Relaxed structures from a DFT study of interstitial H in amorphous Ga-Zn oxide (Ga:Zn = 1:5)

They can include metastable forms and reference structures, such as a clean host or a free molecule. Learned potentials proposed many of the starting structures, and made any amorphous part.

A periodic cell (Ga12HO78Zn60, charge -1), relaxed in r2SCAN:
151
Lattice="12.4148 0 0 0 12.4148 0 0 0 12.4148" pbc="T T T"
Zn 11.181 8.297 0.279
Ga 0.382 11.478 0.252
Zn 8.403 6.522 0.575
Zn 10.67 1.452 0.924
O 1.675 4.775 0.983
O 6.758 7.689 0.993
O 9.458 8.052 1.053
Zn 5.419 0.211 1.245
H 4.522 8.854 1.194
O 4.606 5.234 1.255
O 0.316 7.975 1.29
Zn 7.613 9.446 1.263
O 3.57 0.582 1.407
O 11.202 5.107 1.402
O 9.751 12.199 1.562
Zn 6.798 3.269 1.683
O 7.651 5.039 1.65
Zn 0.505 6.172 1.712
O 6.356 10.976 1.814
O 6.804 1.384 1.984
Zn 6.029 6.285 2.071
O 0.641 11.269 2.096
Ga 3.048 5.002 2.2
Zn 7.875 12.115 2.534
Zn 0.527 9.348 2.556
Zn 2.716 11.797 2.597
O 11.369 2.125 2.67
Zn 5.099 9.7 2.659
Ga 11.299 4.005 2.878
O 2.432 6.535 2.995
Zn 9.442 8.248 2.953
Zn 0.222 0.645 3.104
O 8.57 10.149 3.109
Zn 10.342 11.094 3.22
O 3.64 3.715 3.404
O 3.469 10.305 3.447
Zn 8.336 4.878 3.472
O 11.024 9.273 3.505
O 0.31 4.812 3.676
O 1.968 0.768 3.797
O 6.762 3.659 3.813
O 5.298 6.079 3.925
O 8.492 6.816 3.92
Zn 6.678 1.681 4.02
O 9.879 3.892 4.059
Ga 3.123 2.085 4.231
O 8.354 0.717 4.256
Zn 10.119 1.575 4.261
Zn 0.896 6.619 4.378
O 1.009 8.645 4.365
O 6.135 9.03 4.379
O 11.341 12.278 4.386
Ga 5.147 4.226 4.475
Zn 3.576 6.83 4.533
O 4.852 1.623 4.656
Zn 6.705 7.199 4.753
Zn 2.551 9.676 4.946
Zn 7.837 9.933 4.891
Ga 11.736 8.851 5.147
Zn 0.939 4.127 5.35
O 11.516 7.05 5.439
Zn 9.53 6.975 5.556
O 2.264 2.826 5.697
O 2.173 5.798 5.737
O 3.588 8.237 5.89
Zn 0.1 11.72 5.87
Zn 10.375 3.926 5.987
Zn 5.105 9.423 5.983
O 10.06 2.056 6.246
O 8.926 8.718 6.192
Zn 8.438 0.689 6.342
O 4.815 4.242 6.254
O 7.922 11.134 6.419
Zn 5.029 1.104 6.502
O 11.549 10.017 6.549
O 1.729 10.614 6.465
O 5.032 11.356 6.504
O 6.862 6.596 6.592
O 12.122 4.218 6.823
O 9.68 5.523 6.817
O 6.834 1.523 7.028
Zn 3.01 4.356 6.992
O 0.273 0.696 7.151
Zn 11.783 6.142 7.193
Zn 2.542 7.142 7.167
Zn 9.691 10.326 7.231
Zn 1.794 1.805 7.313
Zn 3.216 11.384 7.363
Zn 5.416 5.639 7.469
O 3.454 0.884 7.605
Ga 11.057 1.292 7.645
Zn 8.079 5.317 7.608
Zn 7.647 8.133 7.566
Ga 6.508 11.137 7.61
Zn 0.709 9.505 7.726
O 6.07 9.259 7.783
O 9.825 12.352 7.781
O 0.778 7.501 7.874
O 3.734 6.068 8.251
O 1.95 3.485 8.427
Zn 6.72 2.681 8.533
O 6.741 4.694 8.716
Zn 0.032 3.957 8.862
O 11.569 5.775 9.164
O 9.582 9.953 9.242
O 3.684 10.912 9.238
O 11.403 2.2 9.255
O 8.275 7.338 9.264
O 6.954 11.692 9.28
Zn 4.93 9.35 9.383
Zn 8.861 11.882 9.39
Zn 4.066 0.405 9.493
O 5.061 2.128 9.522
Zn 3.313 2.937 9.68
O 0.649 9.374 9.661
Ga 0.316 7.282 9.754
Zn 9.937 6.459 10.012
O 7.945 2.376 10.127
Zn 3.559 6.625 10.08
Zn 7.036 6.089 10.159
Zn 11.228 9.741 10.203
Zn 8.177 9.078 10.307
Zn 9.837 1.93 10.404
O 2.421 1.326 10.516
Zn 2.389 9.911 10.513
O 3.697 8.473 10.622
O 1.645 6.421 10.692
Zn 0.536 1.725 10.786
O 11.187 7.787 10.792
O 6.297 9.197 10.781
O 9.777 0.094 10.929
Zn 6.259 1.728 11.026
O 0.327 3.74 11.039
O 3.425 4.284 11.084
O 5.386 6.287 11.087
Zn 6.489 11.089 11.183
O 8.678 5.582 11.271
O 5.37 0.136 11.632
Zn 8.189 3.741 11.569
Ga 1.734 4.811 11.572
O 1.972 11.129 11.899
Zn 3.05 0.359 12.047
Ga 4.975 4.71 11.964
O 8.26 10.331 12.006
O 6.274 3.412 12.148
Zn 5.194 8.199 12.128
O 11.333 10.373 12.147
O 9.881 2.844 12.201
Zn 11.296 4.124 12.228
Ga 9.73 11.359 12.316
O 12.277 0.816 12.373

A periodic cell (Ga12HO78Zn60, charge -1), relaxed in HSE06:
151
Lattice="12.4148 0 0 0 12.4148 0 0 0 12.4148" pbc="T T T"
Zn 11.183 8.289 0.275
Ga 0.38 11.475 0.256
Zn 8.395 6.522 0.573
Zn 10.666 1.448 0.928
O 1.691 4.775 0.978
O 6.76 7.696 0.992
O 9.464 8.04 1.051
Zn 5.427 0.216 1.25
H 4.512 8.831 1.222
O 4.61 5.223 1.255
O 0.311 7.963 1.291
Zn 7.608 9.455 1.257
O 3.578 0.577 1.41
O 11.217 5.091 1.398
O 9.75 12.194 1.554
Zn 6.774 3.279 1.687
O 7.649 5.041 1.653
Zn 0.512 6.16 1.709
O 6.358 10.977 1.824
O 6.806 1.393 1.99
Zn 6.027 6.288 2.06
O 0.637 11.264 2.093
Ga 3.053 5.001 2.199
Zn 7.878 12.121 2.534
Zn 0.533 9.338 2.55
Zn 2.717 11.814 2.611
O 11.364 2.129 2.67
Zn 5.095 9.717 2.678
Ga 11.3 4.003 2.877
Zn 9.443 8.251 2.944
O 2.431 6.524 2.997
Zn 0.22 0.648 3.103
O 8.576 10.149 3.112
Zn 10.35 11.089 3.213
O 3.65 3.721 3.404
Zn 8.341 4.88 3.467
O 11.026 9.269 3.504
O 3.466 10.321 3.464
O 0.302 4.819 3.675
O 1.966 0.801 3.778
O 6.754 3.67 3.813
O 5.3 6.093 3.921
O 8.498 6.817 3.925
Zn 6.675 1.694 4.017
O 9.884 3.9 4.053
Ga 3.132 2.094 4.23
O 8.348 0.719 4.259
Zn 10.118 1.565 4.267
Zn 0.896 6.62 4.388
O 1.004 8.643 4.361
O 6.141 9.032 4.396
O 11.345 12.276 4.38
Ga 5.148 4.249 4.468
Zn 3.574 6.834 4.53
O 4.847 1.601 4.647
Zn 6.714 7.201 4.751
Zn 7.842 9.933 4.893
Zn 2.539 9.674 4.95
Ga 11.736 8.851 5.139
Zn 0.941 4.129 5.343
O 11.515 7.059 5.446
Zn 9.535 6.975 5.561
O 2.266 2.832 5.687
O 2.172 5.799 5.736
O 3.583 8.242 5.886
Zn 0.088 11.723 5.885
Zn 10.377 3.926 5.982
Zn 5.11 9.411 5.997
O 10.062 2.059 6.246
O 4.81 4.25 6.24
O 8.924 8.713 6.196
Zn 8.433 0.689 6.346
O 7.925 11.129 6.427
Zn 5.033 1.082 6.489
O 11.548 10.012 6.539
O 1.727 10.615 6.472
O 5.036 11.344 6.521
O 6.851 6.599 6.593
O 12.124 4.221 6.814
O 9.677 5.516 6.814
O 6.83 1.525 7.025
Zn 3.008 4.354 6.984
O 0.266 0.709 7.149
Zn 11.786 6.139 7.193
Zn 2.546 7.136 7.164
Zn 9.694 10.32 7.232
Zn 1.798 1.807 7.3
Zn 3.217 11.381 7.367
Zn 5.413 5.623 7.473
O 3.451 0.879 7.595
Ga 11.053 1.3 7.645
Zn 8.063 5.321 7.58
Zn 7.642 8.13 7.567
Ga 6.514 11.123 7.614
Zn 0.7 9.499 7.721
O 6.069 9.256 7.795
O 9.829 12.358 7.776
O 0.783 7.499 7.877
O 3.737 6.077 8.251
O 1.955 3.481 8.422
Zn 6.717 2.67 8.539
O 6.746 4.689 8.706
Zn 0.03 3.951 8.855
O 11.391 2.208 9.249
O 11.569 5.776 9.163
O 9.586 9.948 9.241
O 3.677 10.914 9.242
O 8.269 7.343 9.268
O 6.966 11.681 9.276
Zn 4.928 9.366 9.399
Zn 8.875 11.871 9.383
Zn 4.046 0.414 9.48
O 5.054 2.128 9.52
Zn 3.305 2.937 9.694
Ga 0.316 7.275 9.749
O 0.647 9.369 9.653
Zn 9.935 6.469 10.008
O 7.943 2.378 10.13
Zn 3.558 6.624 10.083
Zn 7.039 6.075 10.151
Zn 11.232 9.735 10.21
Zn 8.168 9.084 10.307
Zn 9.834 1.925 10.408
O 2.43 1.323 10.529
Zn 2.381 9.905 10.515
O 3.693 8.47 10.625
O 1.639 6.416 10.691
Zn 0.549 1.726 10.807
O 11.194 7.783 10.787
O 6.29 9.216 10.793
O 9.772 0.092 10.928
Zn 6.244 1.745 11.027
O 0.338 3.736 11.046
O 3.427 4.292 11.086
O 5.39 6.28 11.085
Zn 6.501 11.107 11.18
O 8.677 5.581 11.266
O 5.379 0.144 11.642
Zn 8.193 3.739 11.567
Ga 1.737 4.812 11.572
O 1.962 11.127 11.899
Ga 4.975 4.715 11.963
O 8.267 10.335 12.005
Zn 3.063 0.335 12.054
O 6.273 3.423 12.149
Zn 5.189 8.205 12.127
O 11.333 10.376 12.146
O 9.883 2.841 12.2
Zn 11.3 4.112 12.226
Ga 9.734 11.359 12.311
O 12.272 0.808 12.375

A periodic cell (Ga12HO78Zn60, charge -1), relaxed in r2SCAN:
151
Lattice="12.4148 0 0 0 12.4148 0 0 0 12.4148" pbc="T T T"
H 2.78 8.488 0.2
Ga 0.37 11.524 0.206
Zn 11.132 8.312 0.264
Zn 9.132 5.98 0.739
Zn 10.623 1.42 0.895
O 1.66 4.865 0.936
O 9.46 7.815 1.08
Zn 5.398 0.275 1.242
O 4.65 5.296 1.241
O 11.009 5.082 1.312
O 0.284 7.959 1.279
Zn 7.514 9.556 1.296
O 3.542 0.643 1.448
O 6.032 8.248 1.494
Zn 6.792 3.349 1.631
O 9.729 12.166 1.555
O 7.631 5.163 1.672
Zn 0.46 6.164 1.76
O 6.812 1.462 1.926
O 6.313 11.096 1.911
Zn 6.078 6.395 2.05
O 0.645 11.273 2.046
Ga 3.064 5.044 2.145
Zn 0.472 9.366 2.53
Zn 7.871 12.191 2.51
O 11.36 2.125 2.642
Zn 2.747 11.75 2.567
Ga 11.233 3.997 2.834
Zn 9.399 8.236 2.931
Zn 5.285 9.712 2.877
O 2.448 6.566 2.969
Zn 0.227 0.625 3.067
O 8.54 10.104 3.089
Zn 10.305 11.086 3.215
O 3.625 3.72 3.34
O 3.483 10.17 3.298
O 0.251 4.893 3.544
Zn 8.275 4.892 3.54
O 10.992 9.27 3.502
O 1.967 0.697 3.801
O 6.739 3.667 3.763
O 5.315 6.085 3.93
Zn 6.667 1.697 3.98
O 9.849 3.9 4.042
O 8.483 6.811 3.968
Ga 3.115 2.06 4.148
O 8.354 0.742 4.225
Zn 10.138 1.552 4.253
O 0.998 8.713 4.34
Ga 5.123 4.234 4.43
Zn 0.922 6.697 4.37
O 11.348 12.263 4.358
Zn 3.592 6.821 4.513
O 6.213 9.013 4.514
O 4.834 1.58 4.589
Zn 6.704 7.155 4.829
Zn 2.594 9.682 4.895
Zn 7.92 9.906 4.926
Ga 11.726 8.884 5.148
Zn 0.949 4.183 5.23
O 11.542 7.071 5.416
O 2.231 2.831 5.598
Zn 9.564 6.974 5.571
O 2.166 5.817 5.694
Zn 0.15 11.721 5.838
O 3.591 8.223 5.86
Zn 10.387 3.921 5.968
Zn 5.121 9.346 6.071
O 10.071 2.047 6.231
O 4.832 4.189 6.21
O 8.998 8.717 6.236
Zn 8.442 0.712 6.333
Zn 5.008 1.069 6.442
O 1.801 10.617 6.443
O 7.985 11.16 6.401
O 5.042 11.321 6.483
O 11.586 10.047 6.558
O 12.149 4.239 6.733
O 6.868 6.569 6.665
O 9.693 5.509 6.819
O 6.811 1.546 6.938
Zn 3.002 4.316 6.928
O 0.259 0.679 7.138
Zn 1.783 1.791 7.22
Zn 11.858 6.155 7.154
Zn 2.628 7.12 7.199
Zn 9.732 10.361 7.278
Zn 3.288 11.296 7.428
O 3.419 0.826 7.537
Zn 5.428 5.547 7.495
Ga 11.054 1.286 7.649
Zn 8.1 5.27 7.615
Zn 7.728 8.104 7.609
Ga 6.541 11.133 7.555
Zn 0.781 9.514 7.707
O 0.823 7.522 7.83
O 6.182 9.268 7.766
O 9.794 12.39 7.849
O 3.689 5.818 8.216
O 1.917 3.429 8.362
Zn 6.707 2.647 8.482
Zn 0.049 3.97 8.805
O 6.791 4.67 8.765
O 11.633 5.799 9.122
Zn 4.784 8.95 9.145
O 6.894 11.766 9.214
O 11.4 2.219 9.252
O 9.569 9.972 9.27
Zn 3.913 0.512 9.441
O 8.302 7.385 9.354
O 3.841 10.893 9.36
Zn 8.79 11.873 9.439
O 5.029 2.177 9.453
Zn 3.307 3.052 9.636
Ga 0.379 7.318 9.712
O 0.717 9.39 9.658
Zn 3.604 6.951 9.844
Zn 9.996 6.492 9.972
O 7.925 2.276 10.068
Zn 7.121 6.081 10.207
Zn 11.252 9.735 10.178
Zn 9.842 1.858 10.389
Zn 8.092 9.133 10.37
O 2.419 1.41 10.497
O 1.784 6.508 10.601
Zn 2.476 9.927 10.556
O 6.114 9.231 10.686
Zn 5.788 11.1 10.706
Zn 0.544 1.77 10.755
O 11.255 7.788 10.778
O 9.68 0.06 10.999
Zn 6.189 1.76 10.987
O 0.383 3.815 10.995
O 3.45 4.245 11.143
O 5.451 6.372 11.101
O 8.835 5.487 11.245
Zn 8.19 3.686 11.4
Ga 1.791 4.912 11.52
O 5.213 0.224 11.623
O 1.945 11.266 11.811
Ga 4.993 4.781 11.935
O 3.384 8.682 11.884
Zn 3.051 0.46 12.059
O 6.304 3.474 12.089
Zn 11.316 4.07 12.125
Zn 5.253 8.171 12.104
O 8.37 10.068 12.081
O 11.351 10.362 12.139
O 9.873 2.823 12.165
O 12.244 0.859 12.332
Ga 9.696 11.266 12.329

A periodic cell (Ga12HO78Zn60, charge -1), relaxed in HSE06:
151
Lattice="12.4148 0 0 0 12.4148 0 0 0 12.4148" pbc="T T T"
H 2.768 8.479 0.21
Ga 0.366 11.525 0.209
Zn 11.152 8.303 0.26
Zn 9.137 5.968 0.731
Zn 10.62 1.415 0.902
O 1.677 4.859 0.934
O 9.495 7.787 1.082
Zn 5.404 0.28 1.24
O 11.022 5.064 1.309
O 4.661 5.272 1.251
O 0.299 7.95 1.28
Zn 7.493 9.582 1.301
O 3.549 0.641 1.449
O 6.022 8.259 1.493
Zn 6.761 3.364 1.636
O 9.724 12.16 1.55
O 7.633 5.168 1.671
Zn 0.469 6.151 1.755
O 6.809 1.475 1.929
O 6.317 11.109 1.931
Zn 6.076 6.404 2.041
O 0.644 11.27 2.041
Ga 3.07 5.042 2.146
Zn 0.48 9.359 2.528
Zn 7.874 12.211 2.508
O 11.357 2.129 2.644
Zn 2.749 11.764 2.578
Ga 11.236 3.996 2.834
Zn 9.403 8.235 2.919
Zn 5.278 9.721 2.886
O 2.45 6.556 2.967
Zn 0.227 0.624 3.069
O 8.547 10.095 3.09
Zn 10.309 11.079 3.208
O 3.631 3.725 3.344
O 3.479 10.182 3.311
O 0.245 4.9 3.543
Zn 8.281 4.893 3.532
O 10.998 9.267 3.499
O 1.966 0.723 3.788
O 6.731 3.68 3.76
O 5.316 6.095 3.928
Zn 6.662 1.714 3.974
O 9.857 3.91 4.038
O 8.487 6.812 3.972
O 8.35 0.75 4.226
Ga 3.122 2.068 4.15
Zn 10.14 1.543 4.26
O 0.995 8.713 4.341
Ga 5.123 4.252 4.424
Zn 0.923 6.699 4.376
O 11.35 12.259 4.354
Zn 3.591 6.825 4.508
O 6.216 9.014 4.519
O 4.829 1.566 4.583
Zn 6.712 7.157 4.827
Zn 2.586 9.682 4.903
Zn 7.923 9.902 4.926
Ga 11.725 8.883 5.139
Zn 0.952 4.189 5.227
O 11.541 7.079 5.42
O 2.232 2.837 5.591
Zn 9.568 6.971 5.573
O 2.165 5.82 5.688
O 3.592 8.229 5.855
Zn 0.137 11.721 5.856
Zn 10.388 3.922 5.965
Zn 5.131 9.335 6.077
O 10.073 2.049 6.233
O 4.831 4.193 6.197
O 8.998 8.713 6.237
Zn 8.438 0.714 6.335
Zn 5.01 1.053 6.431
O 7.99 11.158 6.401
O 11.585 10.042 6.548
O 1.801 10.617 6.456
O 5.044 11.31 6.491
O 12.15 4.24 6.725
O 6.858 6.574 6.667
O 9.691 5.504 6.817
O 6.807 1.546 6.938
Zn 3.002 4.319 6.922
O 0.251 0.692 7.136
Zn 1.785 1.795 7.21
Zn 11.859 6.152 7.153
Zn 2.633 7.12 7.192
Zn 9.733 10.357 7.278
Zn 3.294 11.296 7.435
O 3.416 0.823 7.529
Zn 5.427 5.529 7.499
Ga 6.548 11.126 7.548
Zn 8.087 5.28 7.594
Zn 7.729 8.101 7.611
Ga 11.049 1.29 7.65
Zn 0.775 9.506 7.704
O 0.825 7.518 7.832
O 6.191 9.271 7.769
O 9.796 12.395 7.849
O 3.685 5.814 8.207
O 1.919 3.426 8.359
Zn 6.705 2.634 8.491
Zn 0.048 3.965 8.8
O 6.798 4.665 8.76
O 11.635 5.799 9.12
Zn 4.794 8.942 9.149
O 11.391 2.22 9.25
O 6.897 11.764 9.2
O 9.566 9.968 9.268
Zn 3.889 0.531 9.431
O 8.302 7.382 9.356
O 3.843 10.906 9.374
Zn 8.793 11.862 9.433
O 5.021 2.182 9.453
Zn 3.301 3.063 9.649
Ga 0.376 7.317 9.706
O 0.709 9.387 9.651
Zn 3.577 6.944 9.836
Zn 9.997 6.496 9.972
O 7.924 2.269 10.071
Zn 7.132 6.069 10.205
Zn 11.25 9.732 10.187
Zn 9.84 1.843 10.397
Zn 8.085 9.132 10.379
O 2.425 1.423 10.511
O 1.765 6.506 10.609
Zn 2.465 9.925 10.562
O 6.112 9.245 10.695
Zn 5.754 11.114 10.661
Zn 0.551 1.772 10.77
O 11.259 7.787 10.771
O 9.669 0.047 11.002
Zn 6.175 1.767 10.987
O 0.39 3.813 11.003
O 3.456 4.279 11.135
O 5.486 6.37 11.131
O 8.849 5.468 11.238
Zn 8.191 3.671 11.404
Ga 1.791 4.912 11.522
O 5.213 0.226 11.627
O 1.928 11.279 11.798
Ga 4.999 4.787 11.939
O 3.371 8.693 11.905
Zn 3.062 0.445 12.062
O 6.303 3.478 12.09
Zn 11.313 4.056 12.121
Zn 5.24 8.179 12.098
O 8.389 10.046 12.097
O 11.352 10.365 12.141
O 9.873 2.812 12.164
O 12.235 0.855 12.333
Ga 9.696 11.259 12.329
